Relaxed structures: Pn-3m SiC2N4(110) on R-3m KErTe2(10-14)

2 cells of SiC2N4(110) on 3 of KErTe2(10-14), with [1-10] along [20-2-1]; the film is strained by +2.1% and +0.1% in the plane and −1.2% along its normal. The learned potential PET-MAD placed the film on the substrate, for up to three pairs of terminations. DFT then relaxed up to 6 Å on each side of the interface, with the rest of the substrate held and the rest of the film rigid, and the same atoms of each slab alone.

The strained slab of Pn-3m SiC2N4(110) alone (32 C, 64 N and 16 Si atoms), relaxed in r2SCAN+rVV10:
112
Lattice="0 9.585 0 -13.2855 0 0 0 0 32" pbc="T T F"
N -6.539 2.885 7.34
C -5.598 2.176 7.435
N -11.341 3.913 7.422
N -4.617 1.352 7.526
C -12.279 4.695 7.483
N -13.202 5.468 7.499
N -1.73 7.372 8.231
N -8.674 7.531 8.246
N -9.232 2.443 8.405
C -8.435 1.575 8.528
C -8.937 6.344 8.459
Si -10.187 3.797 8.649
C -2.234 8.421 8.577
N -9.236 5.216 8.662
N -7.752 0.585 8.779
Si -3.626 1.303 8.844
Si -0.856 6.07 8.803
Si -7.569 8.576 8.863
N -2.728 9.456 8.905
N -2.481 2.567 9.02
C -2.173 3.71 9.193
N -1.83 4.855 9.435
N -6.301 7.935 9.639
N -13.085 6.562 10.046
N -10.908 3.686 10.177
N -4.501 1.339 10.342
C -5.445 7.742 10.478
C -11.874 3.207 10.73
C -12.166 7.027 10.659
C -5.369 2.037 10.794
N -12.826 2.725 11.288
N -6.248 2.738 11.267
N -11.234 7.523 11.26
N -4.605 7.469 11.27
C -8.731 0.314 12.693
C -2.088 0.314 12.693
N -8.175 1.381 12.709
N -1.532 1.381 12.709
Si -7.128 2.71 12.69
Si -0.486 2.71 12.69
N -8.203 4.018 12.701
N -1.56 4.018 12.701
C -8.735 5.101 12.693
C -2.092 5.101 12.693
N -9.275 6.178 12.677
N -2.632 6.178 12.677
Si -10.33 7.498 12.686
Si -3.687 7.498 12.686
N -9.275 8.824 12.685
N -2.633 8.824 12.685
N -12.679 2.716 13.98
N -6.036 2.716 13.98
N -11.386 7.481 14.001
N -4.743 7.481 14.001
C -12.04 2.704 14.999
C -5.398 2.704 14.999
C -12.06 7.497 14.999
C -5.417 7.497 14.999
N -11.4 2.707 16.016
N -4.757 2.707 16.016
N -12.735 7.506 15.994
N -6.093 7.506 15.994
C -8.735 0.309 17.329
C -2.092 0.309 17.329
N -9.275 1.385 17.314
N -2.632 1.385 17.314
Si -10.33 2.706 17.322
Si -3.687 2.706 17.322
N -9.275 4.031 17.322
N -2.633 4.031 17.322
C -8.731 5.106 17.329
C -2.088 5.106 17.329
N -8.175 6.174 17.345
N -1.532 6.174 17.345
Si -7.128 7.502 17.326
Si -0.486 7.502 17.326
N -8.203 8.811 17.337
N -1.56 8.811 17.337
N -11.386 2.688 18.637
N -4.743 2.688 18.637
N -12.679 7.508 18.616
N -6.036 7.508 18.616
C -12.208 3.204 19.314
C -5.565 3.204 19.314
C -11.718 7.57 19.337
C -5.075 7.57 19.337
N -13.072 3.77 20.001
N -6.429 3.77 20.001
N -10.711 7.638 20.017
N -4.069 7.638 20.017
N -7.492 1.274 20.742
N -0.849 1.274 20.742
Si -7.619 2.893 20.771
Si -0.976 2.893 20.771
C -8.16 0.256 21.026
C -1.517 0.256 21.026
N -8.661 8.8 21.252
N -2.019 8.8 21.252
N -8.811 3.726 21.522
N -2.169 3.726 21.522
C -8.934 4.98 21.54
C -2.291 4.98 21.54
Si -9.953 7.674 21.522
Si -3.31 7.674 21.522
N -9.097 6.147 21.606
N -2.454 6.147 21.606
N -10.849 7.983 22.813
N -4.206 7.983 22.813
C -11.341 8.313 23.926
C -4.698 8.313 23.926
N -11.829 8.599 24.959
N -5.186 8.599 24.959
